Relaxed surfaces of Al2MgSiN4 (Pmn21)

Miller indices refer to the conventional cell with roughly a = 6.3 Å, b = 5.3 Å, c = 5.0 Å. A slab's termination, or an adsorbate's site, needn't be the most stable one. Unless it was free, the lattice is the bulk crystal's, which may come from another functional.

A (110) slab (12 Al, 6 Mg, 24 N and 6 Si atoms), relaxed in r2SCAN+rVV10:
48
Lattice="4.9755 0 0 0 8.2622 0 0 0 25.8144" pbc="T T F"
Mg 2.484 1.767 7.162
N 0.477 1.879 7.259
N 3.124 8.204 7.593
Al 4.879 0.228 7.693
N 0.625 4.615 8.275
Al 2.402 4.675 8.436
Si 0.029 3.003 8.475
N 3.235 3.072 8.591
N 0.74 7.543 9.023
Si 2.488 7.647 9.065
N 3.101 6.032 9.407
Al 0.005 5.889 9.476
N 0.608 2.481 10.074
Al 2.491 2.296 10.188
N 2.907 0.458 10.438
Mg 0.063 0.542 10.542
Mg 2.539 5.309 11.281
N 0.418 5.365 11.307
Al 0.009 3.504 11.52
N 3.098 3.355 11.635
Al 2.496 8.195 12.221
N 0.618 8.057 12.365
Si 4.968 6.456 12.63
N 3.225 6.546 12.741
N 0.737 2.731 13.074
Si 2.481 2.821 13.184
N 3.106 1.22 13.449
Al 0.009 1.082 13.594
N 0.61 5.922 14.179
Al 2.497 5.773 14.294
N 2.905 3.912 14.507
Mg 0.052 3.968 14.533
Mg 2.55 0.473 15.272
N 0.419 0.557 15.377
Al 0.003 6.981 15.627
N 3.096 6.796 15.741
Al 2.493 3.388 16.339
N 0.614 3.245 16.407
Si 0 1.63 16.75
N 3.228 1.734 16.792
N 0.747 6.205 17.223
Si 2.516 6.274 17.34
Al 4.89 4.602 17.379
N 3.113 4.662 17.539
Al 2.391 0.787 18.122
N 0.636 1.073 18.221
N 2.965 7.398 18.555
Mg 4.972 7.51 18.652

A (113) slab (28 Al, 14 Mg, 56 N and 14 Si atoms), relaxed in r2SCAN+rVV10 with the first 42 atoms held:
112
Lattice="8.2622 0 0 2.0296 13.1884 0 0 0 24.9588" pbc="T T F"
Al 1.089 4.394 10.654
N 8.58 6.104 10.743
N 4.934 11.999 10.692
Si 3.832 10.624 10.786
N 5.65 5.363 10.913
Mg 6.401 3.452 11.089
N 2.942 4.33 11.13
Al 9.216 9.724 11.169
N 2.226 11.108 11.259
Al 3.492 2.519 11.418
Mg 6.307 8.828 11.586
N 7.558 10.459 11.655
Si 0.613 1.608 11.772
N 8.337 3.265 11.768
Al 3.356 7.849 11.933
N 4.37 9.435 11.941
Al 5.921 0.624 12.19
N 1.504 8.228 12.228
N 5.15 2.333 12.279
Si 8.664 6.854 12.322
N 2.219 1.592 12.449
Mg 5 12.87 12.625
N 7.773 0.56 12.666
Al 5.785 5.954 12.705
N 7.058 7.338 12.795
Al 2.091 11.937 12.954
Mg 2.876 5.057 13.122
N 4.127 6.689 13.191
Si 7.475 11.026 13.308
N 6.936 12.683 13.304
Al 8.188 4.079 13.468
N 0.94 5.665 13.476
Al 4.52 10.042 13.726
N 6.335 4.458 13.764
N 3.749 11.751 13.815
Si 5.233 3.083 13.858
N 9.08 11.01 13.985
Al 2.355 2.183 14.241
Mg 1.569 9.1 14.161
N 6.372 9.977 14.202
N 3.627 3.568 14.331
Al 6.922 8.167 14.489
N 9.874 11.058 7.259
N 3.519 8.046 7.501
Si 2.493 12.467 7.53
Al 3.188 6.313 7.575
N 1.44 6.076 7.701
Al 8.279 12.187 7.73
N 4.808 0.112 7.779
Mg 5.515 11.702 7.848
N 7.554 0.374 7.945
N 4.008 12.884 7.88
Si 8.588 4.969 8.052
Al 2.433 9.574 8.07
N 6.996 5.387 8.227
Al 5.732 4.153 8.435
N 4.056 4.869 8.497
Mg 2.806 3.192 8.606
N 7.143 10.814 8.661
N 0.805 3.524 8.79
Al 7.964 1.93 8.866
Si 7.565 9.252 9.009
Si 5.082 1.087 9.127
N 6.176 2.544 9.117
Al 4.498 8.306 9.05
N 3.834 9.989 9.217
N 9.186 9.041 9.325
Mg 1.582 7.183 9.528
N 6.4 8.123 9.516
Al 2.302 0.308 9.601
N 3.555 1.711 9.72
Al 6.913 6.325 9.866
N 0.691 1.048 10.181
N 3.536 7.051 10.226
Mg 9.725 12.68 10.198
Si 4.025 5.417 10.263
N 5.744 0.039 10.425
Al 6.774 11.663 10.417
Mg 7.734 1.322 14.538
N 0.675 2.869 14.68
N 3.483 8.904 14.816
Si 3.987 7.257 14.858
Al 4.788 0.33 15.07
N 5.767 1.952 15.075
N 2.927 0.622 15.323
Al 1.059 6.188 15.338
N 8.583 7.941 15.359
Si 3.909 12.371 15.429
N 5.639 7.289 15.519
Mg 6.377 5.449 15.738
N 2.913 6.119 15.715
Al 9.302 11.547 15.768
N 2.293 13.01 15.921
Al 3.378 4.237 16.055
N 8.236 5.056 16.277
Si 0.551 3.487 16.384
N 7.837 12.603 16.43
N 4.415 11.233 16.566
Al 5.987 3.013 16.684
Si 8.55 9.011 16.679
Al 3.382 9.643 16.676
N 1.55 10.077 16.742
Mg 6.392 11.118 16.849
Al 7.19 0.573 16.939
N 4.987 4.465 16.944
Mg 2.009 1.313 17.023
N 2.122 3.26 16.993
Al 5.685 8.294 17.103
N 7.598 2.313 17.211
N 7.122 9.305 17.42
Mg 3.833 6.333 17.568
N 4.058 8.302 17.763

A (010) slab (8 Al, 4 Mg, 16 N and 4 Si atoms), relaxed in r2SCAN+rVV10:
32
Lattice="4.9755 0 0 0 6.3182 0 0 0 23.4508" pbc="T T F"
N 2.935 0 7.194
Mg 4.956 0 7.204
N 3.234 3.159 7.521
Si 4.857 3.159 7.75
Al 2.527 1.509 8.093
Al 2.527 4.809 8.093
N 0.63 1.726 8.182
N 0.63 4.592 8.182
N 3.096 1.406 9.955
Al 4.968 1.556 10.005
Al 4.968 4.762 10.005
N 3.096 4.912 9.955
N 0.74 0 10.674
Si 2.489 0 10.771
Mg 2.538 3.159 10.826
N 0.426 3.159 10.952
N 2.914 0 12.499
Mg 0.05 0 12.625
Si 0.002 3.159 12.68
N 3.228 3.159 12.777
Al 2.481 1.603 13.446
Al 2.481 4.715 13.446
N 0.609 1.753 13.496
N 0.609 4.565 13.496
N 3.118 1.433 15.269
N 3.118 4.885 15.269
Al 0.039 1.65 15.358
Al 0.039 4.668 15.358
Si 2.369 0 15.701
N 0.746 0 15.93
Mg 2.468 3.159 16.246
N 0.448 3.159 16.257

A (101) slab (24 Al, 12 Mg, 48 N and 12 Si atoms), relaxed in r2SCAN+rVV10 with the first 36 atoms held:
96
Lattice="8.0421 0 0 0 10.6479 0 0 0 26.0469" pbc="T T F"
Mg 3.99 0.861 11.069
Mg 8.011 4.463 11.069
Mg 3.99 6.185 11.069
Mg 8.011 9.787 11.069
N 7.591 1.081 11.603
N 3.569 4.243 11.603
N 7.591 6.405 11.603
N 3.569 9.567 11.603
Al 1.246 1.77 12.014
Al 5.267 3.554 12.014
Al 1.246 7.093 12.014
Al 5.267 8.878 12.014
N 5.025 1.78 12.594
N 1.004 3.544 12.594
N 5.025 7.104 12.594
N 1.004 8.868 12.594
Si 6.511 0.952 12.974
Si 2.49 4.372 12.974
Si 6.511 6.276 12.974
Si 2.49 9.696 12.974
N 2.223 0.759 13.313
N 6.244 4.565 13.313
N 2.223 6.082 13.313
N 6.244 9.889 13.313
Al 3.715 1.77 13.958
Al 7.736 3.554 13.958
Al 3.715 7.093 13.958
Al 7.736 8.878 13.958
N 7.228 1.78 14.329
N 3.207 3.544 14.329
N 7.228 7.104 14.329
N 3.207 8.868 14.329
Mg 0.912 0.861 14.978
Mg 4.933 4.463 14.978
Mg 0.912 6.185 14.978
Mg 4.933 9.787 14.978
Mg 6.784 1.254 7.454
Mg 2.763 9.394 7.454
N 2.685 0.784 7.697
N 6.514 3.622 7.652
N 2.493 7.026 7.652
N 6.706 9.864 7.697
Al 0.118 3.59 8.341
Al 4.139 7.058 8.341
Al 3.991 1.778 8.394
Al 8.012 8.87 8.394
N 3.979 3.523 8.726
N 8 7.125 8.726
N 0.152 1.784 8.768
N 4.173 8.864 8.768
Si 5.512 4.225 8.911
Si 1.491 6.423 8.911
Si 1.589 0.881 9.009
Si 5.61 9.767 9.009
N 1.245 4.66 9.335
N 5.266 5.988 9.335
N 5.311 0.842 9.378
N 1.29 9.805 9.378
Al 2.715 3.63 10.006
Al 6.736 7.018 10.006
Al 6.806 1.822 10.079
Al 2.785 8.826 10.079
N 2.286 1.769 10.402
N 6.286 3.569 10.436
N 2.265 7.079 10.436
N 6.307 8.879 10.402
N 0.501 4.269 15.514
N 4.522 6.379 15.514
N 4.462 1.143 15.581
N 0.44 9.505 15.581
Al 6.194 1.704 15.91
Al 2.179 3.58 15.878
Al 6.2 7.068 15.878
Al 2.173 8.944 15.91
N 1.863 1.811 16.519
N 6.085 3.525 16.541
N 2.064 7.123 16.541
N 5.884 8.837 16.519
Si 3.366 1.013 17.003
Si 7.573 4.365 16.982
Si 3.552 6.283 16.982
Si 7.387 9.635 17.003
N 7.118 0.683 17.18
N 3.259 4.566 17.24
N 7.28 6.082 17.24
N 3.097 9.965 17.18
Al 0.351 1.837 17.6
Al 4.657 3.382 17.617
Al 0.636 7.266 17.617
Al 4.372 8.811 17.6
N 3.827 1.999 18.35
N 0.302 3.513 18.272
N 4.323 7.135 18.272
N 7.848 8.649 18.35
Mg 2.272 3.394 18.644
Mg 6.293 7.254 18.644

A (210) slab (16 Al, 8 Mg, 32 N and 8 Si atoms), relaxed in r2SCAN+rVV10:
64
Lattice="4.9755 0 0 0 12.3813 0 0 0 23.6764" pbc="T T F"
N 0.647 10.24 7.149
N 0.727 6.858 7.274
Mg 2.491 0.826 7.374
N 0.479 0.943 7.47
N 0.616 3.835 7.485
Al 2.342 10.099 7.55
Al 2.383 3.922 7.596
Si 2.295 6.971 7.639
N 3.122 5.544 8.026
Mg 0.024 8.579 8.029
Al 0.055 11.658 8.12
Si 0.035 2.376 8.227
Al 0.02 5.438 8.159
N 2.95 8.435 8.177
N 3.238 2.507 8.318
N 3.14 11.544 8.363
N 0.619 2.444 9.906
N 0.756 11.448 9.937
Si 2.485 11.566 10.007
Al 2.489 2.293 10.066
Mg 2.537 5.434 10.12
N 0.414 5.528 10.081
N 0.611 8.434 10.145
Al 2.486 8.537 10.084
N 3.115 10.135 10.786
N 2.933 0.648 10.877
Mg 0.07 0.723 10.886
Al 0.01 3.862 10.923
Si 4.974 7.016 10.933
Al 0.026 10.054 10.918
N 3.224 7.109 11.023
N 3.105 3.748 11.103
N 0.617 7.021 12.574
N 0.737 3.66 12.653
Si 2.486 3.754 12.743
Al 2.514 0.715 12.759
Al 2.498 6.908 12.754
Mg 2.558 10.047 12.791
N 0.445 10.122 12.8
N 0.628 0.634 12.89
N 3.099 2.336 13.532
Al 4.974 2.233 13.592
N 2.901 5.241 13.596
Mg 0.049 5.336 13.556
Al 0.001 8.476 13.61
Si 4.973 11.585 13.67
N 3.244 11.703 13.74
N 3.107 8.325 13.771
N 0.653 11.607 15.313
N 0.75 8.262 15.359
Si 2.523 8.393 15.449
N 0.462 2.334 15.499
Al 2.508 5.331 15.518
Mg 2.512 2.19 15.647
Al 2.543 11.493 15.556
N 0.635 5.226 15.65
Si 4.783 3.798 16.038
Al 4.829 0.67 16.127
Al 4.871 6.847 16.08
N 3.104 6.934 16.191
N 2.967 9.826 16.207
Mg 0.004 9.944 16.302
N 3.214 3.912 16.402
N 3.134 0.529 16.528

A (312) slab (28 Al, 14 Mg, 56 N and 14 Si atoms), relaxed in r2SCAN+rVV10 with the first 48 atoms held:
112
Lattice="9.6447 0 0 3.3109 11.277 0 0 0 26.9644" pbc="T T F"
N 5.318 1.669 11.219
Al 4.645 8.118 11.346
N 9.865 1.278 11.363
Mg 12.455 10.634 11.504
N 8.112 3.497 11.601
N 10.665 5.294 11.703
Mg 7.113 9.898 11.776
Al 2.016 1.08 11.875
N 2.794 2.794 11.861
N 5.211 4.398 12.034
Al 6.354 0.394 12.129
N 3.243 7.122 12.11
Si 4.489 2.804 12.261
N 7.569 6.419 12.37
Si 8.893 2.211 12.48
Al 7.013 4.64 12.632
N 5.69 8.782 12.758
Al 1.706 3.954 12.885
N 10.237 8.391 12.902
Mg 9.516 6.47 13.043
N 8.484 10.61 13.14
N 7.726 1.13 13.242
Mg 4.174 5.734 13.315
Al 12.033 8.193 13.414
N 3.166 9.907 13.399
N 2.272 0.234 13.573
N 9.948 2.958 13.649
Al 6.726 7.507 13.667
Si 4.862 9.917 13.8
N 4.63 2.255 13.909
Si 9.266 9.324 14.019
Al 4.074 0.476 14.171
N 2.752 4.618 14.297
N 7.298 4.227 14.441
Al 11.723 11.067 14.424
Mg 6.577 2.306 14.582
N 5.545 6.446 14.678
N 8.098 8.243 14.781
Mg 1.235 1.57 14.854
N 9.872 5.743 14.938
Al 9.094 4.029 14.953
N 2.644 7.347 15.112
Al 3.787 3.343 15.206
N 10.32 10.071 15.188
Si 1.923 5.753 15.339
N 5.002 9.368 15.448
Si 6.327 5.16 15.558
Al 4.446 7.589 15.709
Mg 8.974 0.248 7.508
N 11.141 10.006 8.05
N 6.077 9.53 8.248
N 0.985 0.601 8.486
Mg 5.115 7.925 8.709
Mg 10.054 5.899 8.769
N 8.626 11.149 8.81
N 7.845 1.383 8.947
Al 7.71 9.584 8.939
Si 10.334 11.133 9.095
Si 5.099 10.6 9.192
N 10.1 3.655 9.268
Al 11.874 9.007 9.313
Al 9.67 1.844 9.48
N 8.288 5.832 9.689
N 3.173 5.47 9.796
Al 4.344 0.794 9.966
N 10.966 7.557 9.988
N 3.943 9.325 10.018
Mg 2.239 3.722 10.063
Mg 6.93 2.657 10.171
N 5.736 6.948 10.327
N 8.094 8.578 10.466
N 6.136 11.27 10.525
Al 9.215 4.541 10.619
Al 4.756 5.463 10.601
Si 7.474 6.92 10.673
N 10.52 10.475 10.773
Si 2.184 6.372 10.927
Al 9.864 8.724 11.085
N 9.481 0.398 15.79
N 4.445 0.117 15.948
Al 8.733 6.822 15.999
Mg 6.935 9.542 16.101
N 2.629 2.235 16.197
N 5.156 4.073 16.315
Mg 11.401 8.77 16.415
N 7.008 1.618 16.467
N 9.403 3.114 16.523
Al 9.515 11.215 16.508
N 7.293 5.99 16.778
Si 8.724 1.574 16.932
Al 4.209 10.53 16.851
Al 1.443 3.367 16.985
N 2.04 5.097 16.982
Si 3.496 1.024 17.197
Al 5.73 2.612 17.334
N 4.691 6.991 17.361
N 9.934 7.488 17.374
Mg 3.952 5.187 17.823
N 5.738 11.056 17.771
N 3.154 9.315 17.919
Al 6.406 7.183 17.974
N 7.532 8.746 17.976
Si 9.165 8.829 18.023
N 9.99 10.242 18.093
Al 11.161 6.401 18.176
N 4.476 1.845 18.273
N 9.035 0.997 18.458
Al 11.716 10.662 18.586
Si 3.913 7.871 18.681
Al 6.188 9.715 18.868
N 2.836 6.695 19.26
N 5.422 8.224 19.442

A (100) slab (8 Al, 4 Mg, 16 N and 4 Si atoms), relaxed in r2SCAN+rVV10 with the first 16 atoms held:
32
Lattice="4.9755 0 0 0 5.3239 0 0 0 25.5548" pbc="T T F"
N 3.096 3.544 10.319
Al 2.49 1.77 10.488
Al 0.002 3.554 10.506
N 0.608 1.78 10.675
Si 4.963 0.952 12.077
N 3.218 1.081 12.077
Mg 2.538 4.463 12.077
N 0.419 4.565 12.077
N 0.608 1.78 13.478
Al 0.002 3.554 13.647
Al 2.49 1.77 13.665
N 3.096 3.544 13.834
N 2.907 0.759 15.236
Mg 0.051 0.861 15.236
N 0.73 4.243 15.236
Si 2.475 4.372 15.236
N 0.633 1.764 7.134
Al 2.362 1.88 7.507
Al 4.923 3.349 7.51
N 3.132 3.545 7.514
Mg 0.048 0.834 8.846
N 2.92 0.759 8.913
N 0.745 4.249 8.919
Si 2.491 4.377 8.893
N 3.097 3.547 16.65
Al 2.506 1.774 16.836
Al 0.002 3.556 16.85
N 0.634 1.804 17.023
Si 4.824 0.746 18.095
N 0.476 4.559 18.341
N 3.229 1.049 18.366
Mg 2.493 4.493 18.413

A (120) slab (20 Al, 10 Mg, 40 N and 10 Si atoms), relaxed in r2SCAN+rVV10:
80
Lattice="4.9755 0 0 0 13.7122 0 0 0 26.0576" pbc="T T F"
N 3.238 1.232 7.252
N 0.623 2.838 7.36
Si 4.871 1.346 7.489
Al 2.411 2.817 7.51
N 3.116 6.538 7.794
Al 4.873 6.785 7.973
Mg 2.508 8.458 7.956
N 0.48 8.483 8.082
N 2.939 11.874 8.234
Mg 0.005 11.846 8.262
N 0.624 0.171 8.426
Al 2.528 13.613 8.467
N 3.088 3.873 8.815
Al 4.968 3.758 8.915
N 0.734 5.447 8.933
Si 2.486 5.541 9.012
Si 0.013 9.119 9.62
Al 2.516 10.903 9.729
N 3.238 9.159 9.756
N 0.628 10.725 9.862
N 3.086 0.608 10.188
Al 4.968 0.753 10.198
N 0.406 2.633 10.437
Mg 2.541 2.583 10.414
N 2.905 6.107 10.654
Mg 0.06 6.176 10.79
Al 2.5 7.965 10.987
N 0.619 8.138 10.956
N 3.105 11.736 11.348
Al 0.006 11.559 11.411
N 0.737 13.299 11.418
Si 2.487 13.341 11.525
Si 4.964 3.285 12.052
N 3.222 3.339 12.168
Al 2.494 5.07 12.193
N 0.613 4.894 12.283
Al 0.009 8.67 12.634
N 3.102 8.487 12.711
Mg 2.541 10.468 12.84
N 0.428 10.497 12.962
N 2.915 0.303 13.095
Mg 0.053 0.333 13.218
N 0.615 2.314 13.347
Al 2.496 2.131 13.423
N 3.1 5.907 13.774
Al 0.007 5.731 13.865
N 0.734 7.462 13.889
Si 2.476 7.516 14.005
Si 4.974 11.172 14.533
N 3.225 11.214 14.64
Al 2.494 12.954 14.646
N 0.617 12.777 14.71
N 3.106 2.662 15.102
Al 0.012 2.836 15.071
Mg 2.547 4.625 15.268
N 0.417 4.694 15.404
Mg 0.053 8.218 15.643
N 2.894 8.168 15.62
Al 2.48 10.048 15.86
N 0.598 10.192 15.869
N 3.116 0.076 16.195
N 0.751 1.642 16.302
Al 0.028 13.61 16.329
Si 2.5 1.682 16.438
Si 4.974 5.26 17.046
N 3.222 5.354 17.125
Al 2.48 7.043 17.143
N 0.6 6.928 17.243
N 3.111 10.63 17.632
Al 0.04 10.9 17.591
N 0.451 12.639 17.824
Mg 2.492 12.667 17.796
N 2.968 2.318 17.975
Mg 0.021 2.343 18.101
Al 2.385 4.016 18.084
N 0.628 4.262 18.263
Al 4.899 7.984 18.548
Si 2.383 9.455 18.569
N 3.111 7.963 18.698
N 0.75 9.569 18.806

A (212) slab (24 Al, 12 Mg, 48 N and 12 Si atoms), relaxed in r2SCAN+rVV10 with the first 36 atoms held:
96
Lattice="8.0421 0 0 -3.0783 11.3427 0 0 0 25.1219" pbc="T T F"
N 6.244 5.073 10.544
N -0.814 7.806 10.623
N 5.025 2.21 10.83
N 0.491 10.525 10.885
Si 6.511 1.564 11.471
Al -0.307 4.346 11.498
Mg 0.912 7.166 11.549
Al 2.189 10.021 11.508
N 3.207 4.464 11.85
N 2.223 1.499 11.856
N 4.512 7.558 11.974
Al 3.715 2.67 12.113
Mg 4.933 5.551 12.142
Al -1.832 8.345 12.123
N -2.074 10.211 12.056
Si -0.588 11.119 12.127
N 6.244 0.075 12.379
N 7.228 2.808 12.458
N 0.491 5.528 12.719
N 1.947 8.555 12.664
Al 2.189 5.023 13.343
Si 3.433 7.909 13.306
Al 4.657 10.691 13.332
Mg 0.912 2.169 13.384
N -0.856 7.844 13.691
N 0.129 10.809 13.685
N 4.512 2.56 13.809
N 5.968 5.213 13.891
Al 0.636 9.015 13.948
Mg 4.933 0.553 13.977
Al 6.21 3.348 13.958
Si -0.588 6.121 13.962
N 3.165 6.42 14.214
N 4.15 9.153 14.292
N 1.947 3.558 14.499
N 0.491 0.53 14.554
N 0.21 1.551 7.36
N 3.396 8.461 7.417
Si 1.327 0.57 8.036
Mg 3.716 6.349 8.002
Al 3.803 2.766 8.095
N 5.673 2.887 8.144
Al 5.003 8.833 8.128
Al 6.656 1.275 8.204
N 2.422 11.257 8.195
Mg -0.295 3.908 8.274
Si 2.43 9.573 8.345
N -0.369 5.978 8.365
N 0.87 8.878 8.451
N -1.898 10.265 8.65
Al 0.948 7.127 8.688
N 2.598 1.488 8.753
N 3.574 4.366 8.971
N 5.135 7.244 9.071
Mg 4.25 0.608 9.629
Si -1.453 6.501 9.585
Al -0.374 9.413 9.631
Al 5.258 3.745 9.752
N 2.252 6.523 9.957
N 3.221 9.421 10.045
N 7.604 1.302 10.131
N 0.988 3.877 10.178
Si 2.454 4.788 10.24
Al 1.291 2.056 10.278
Al 3.742 7.695 10.312
Mg 4.805 10.658 10.352
Al 2.167 0.007 15.149
Si 3.424 2.881 15.127
Al 4.614 5.664 15.115
Mg -2.164 8.53 15.153
N 7.201 2.839 15.53
N 0.095 5.76 15.564
N 1.391 9.033 15.681
N 5.968 0.246 15.751
Al 0.681 3.979 15.834
Al 3.09 9.696 15.775
Si 7.485 1.112 15.851
N 3.164 1.419 16.024
N 4.191 4.103 16.197
N -1.205 9.902 16.277
N 5.461 6.801 16.379
Mg 1.593 7.115 16.372
Al 4.488 0.401 16.845
Mg 6.013 3.616 16.89
Al -0.857 6.654 16.871
Si 0.267 9.365 17.128
Si 4.232 7.493 17.33
N 4.143 9.141 17.272
N 0.139 0.789 17.371
Al 2.885 4.735 17.402
Al -2.582 10.388 17.353
N 1.427 3.757 17.487
Mg 1.814 1.8 17.634
N 3.032 6.473 17.709
N 0.084 7.8 17.732
N 0.737 10.7 18.054

A (012) slab (20 Al, 10 Mg, 40 N and 10 Si atoms), relaxed in r2SCAN+rVV10 with the first 30 atoms held:
80
Lattice="6.3182 0 0 0 11.753 0 0 0 25.4036" pbc="T T F"
Si 3.159 3.955 10.754
Mg 0 4.065 10.773
Al 1.571 9.098 11.114
Al 4.747 9.098 11.114
N 0 10.19 11.064
N 3.159 10.029 11.482
N 1.757 3.468 11.668
N 4.561 3.468 11.668
Al 1.588 1.604 11.87
Al 4.73 1.604 11.87
Si 0 6.734 12.202
Mg 3.159 6.678 12.298
N 1.402 7.747 12.414
N 4.917 7.747 12.414
N 3.159 0.865 12.676
N 0 1.289 12.82
Si 3.159 10.885 13.008
Mg 0 10.995 13.027
N 0 5.367 13.318
Al 1.571 4.274 13.368
Al 4.747 4.274 13.368
N 3.159 5.206 13.736
N 1.757 10.398 13.922
N 4.561 10.398 13.922
Al 1.588 8.534 14.124
Al 4.73 8.534 14.124
Si 0 1.91 14.456
Mg 3.159 1.854 14.552
N 1.402 2.923 14.668
N 4.917 2.923 14.668
N 2.401 1.233 7.331
N 3.917 1.233 7.331
Al 1.654 11.35 7.399
Al 4.665 11.35 7.399
Mg 3.159 4.616 7.816
N 1.429 5.533 7.933
N 4.889 5.533 7.933
N 3.159 10.326 7.923
Si 0 4.721 8
N 0 10.99 8.227
Mg 0 8.932 8.516
N 0 3.117 8.643
Al 1.652 2.157 8.784
Al 4.666 2.157 8.784
Si 3.159 8.902 8.768
N 3.159 3.134 9.234
N 1.733 8.276 9.351
N 4.586 8.276 9.351
Al 1.596 6.366 9.579
Al 4.722 6.366 9.579
Si 0 11.589 9.976
N 1.397 0.821 10.137
N 4.921 0.821 10.137
Mg 3.159 11.617 10.197
N 3.159 5.707 10.409
N 0 6.121 10.524
N 3.159 7.737 14.779
N 0 8.242 15.028
Si 3.159 6.066 15.255
Mg 0 6.213 15.346
N 0 0.502 15.551
Al 1.57 11.127 15.659
Al 4.748 11.127 15.659
N 3.159 0.369 15.946
N 1.757 5.555 16.169
N 4.561 5.555 16.169
Al 1.532 3.699 16.446
Al 4.786 3.699 16.446
Si 0 8.883 16.737
N 1.407 9.838 16.913
N 4.911 9.838 16.913
N 3.159 2.941 17.034
N 0 3.236 17.322
Si 3.159 1.315 17.384
Mg 0 1.289 17.485
Al 1.653 6.673 17.664
Al 4.665 6.673 17.664
N 0 7.407 17.683
Mg 3.159 9.205 17.664
N 3.159 7.306 18.318

A (310) slab (24 Al, 12 Mg, 48 N and 12 Si atoms), relaxed in r2SCAN+rVV10 with the first 36 atoms held:
96
Lattice="4.9755 0 0 0 17.1761 0 0 0 26.4684" pbc="T T F"
N 0.608 7.252 11.077
Al 2.49 7.174 11.246
Si 4.963 11.949 11.427
N 3.218 12.069 11.475
N 0.73 3.945 11.658
Si 2.475 4.065 11.706
Al 0.002 8.84 11.887
N 3.096 8.762 12.056
Al 2.49 1.068 12.209
N 2.907 5.656 12.335
N 0.608 1.009 12.387
Mg 0.051 5.751 12.373
N 3.096 2.78 12.705
Mg 2.538 15.214 12.719
N 0.419 15.309 12.756
Al 0.002 2.721 12.882
N 0.608 12.203 13.035
Al 2.49 12.125 13.205
Si 4.963 16.899 13.386
N 3.218 17.019 13.433
N 0.73 8.896 13.617
Si 2.475 9.016 13.664
Al 0.002 13.791 13.845
N 3.096 13.712 14.015
Al 2.49 6.018 14.168
N 0.608 5.959 14.345
N 2.907 10.607 14.294
Mg 0.051 10.702 14.331
Mg 2.538 2.988 14.677
N 0.419 3.083 14.715
N 3.096 7.73 14.663
Al 0.002 7.672 14.841
N 0.608 17.154 14.994
Al 2.49 17.075 15.163
Si 4.963 4.674 15.344
N 3.218 4.794 15.392
N 0.611 14.599 7.137
Al 2.326 14.568 7.531
N 0.712 11.236 7.796
Si 2.283 11.418 8.126
Al 4.915 15.923 8.1
N 3.122 16.073 8.164
Mg 0.007 13.039 8.27
N 2.914 12.97 8.405
N 0.611 8.282 8.481
Al 2.378 8.389 8.562
N 3.112 10.071 8.74
Mg 2.482 5.275 8.845
N 0.465 5.403 8.903
Al 0.012 9.967 8.901
N 0.64 2.285 9.101
Si 0.03 6.938 9.432
Al 2.352 2.216 9.505
N 3.232 7.102 9.49
N 0.739 16.196 9.741
Al 0.046 3.858 9.829
Si 2.479 16.327 9.753
N 3.126 3.792 10.08
Al 2.471 13.329 10.303
N 2.937 0.694 10.405
Mg 0.038 0.863 10.362
N 0.593 13.233 10.403
Mg 2.527 10.272 10.825
N 0.403 10.357 10.789
N 3.094 15.016 10.753
Al 0.004 14.952 10.938
N 0.728 13.818 15.565
Si 2.476 13.966 15.634
Al 4.96 1.582 15.78
N 3.09 1.459 15.957
Al 2.507 10.97 16.137
Mg 0.056 15.634 16.242
N 0.639 10.896 16.327
N 2.889 15.549 16.273
N 3.099 12.667 16.622
N 0.445 8.047 16.688
Mg 2.508 7.929 16.819
Al 4.973 12.606 16.815
N 0.636 4.945 16.967
Si 4.787 9.59 16.98
Al 2.529 4.861 17.212
N 3.209 9.774 17.327
N 0.735 1.643 17.54
Si 2.509 1.78 17.605
Al 4.813 6.488 17.556
N 3.113 6.425 17.955
N 2.952 3.319 18.127
Mg 4.965 3.447 18.197
Al 2.499 15.924 18.183
N 0.622 15.871 18.338
Al 4.861 0.357 18.481
N 3.092 0.45 18.569
Mg 2.496 12.867 18.613
N 0.489 12.983 18.555
Si 4.81 14.462 18.905
N 3.22 14.616 19.247
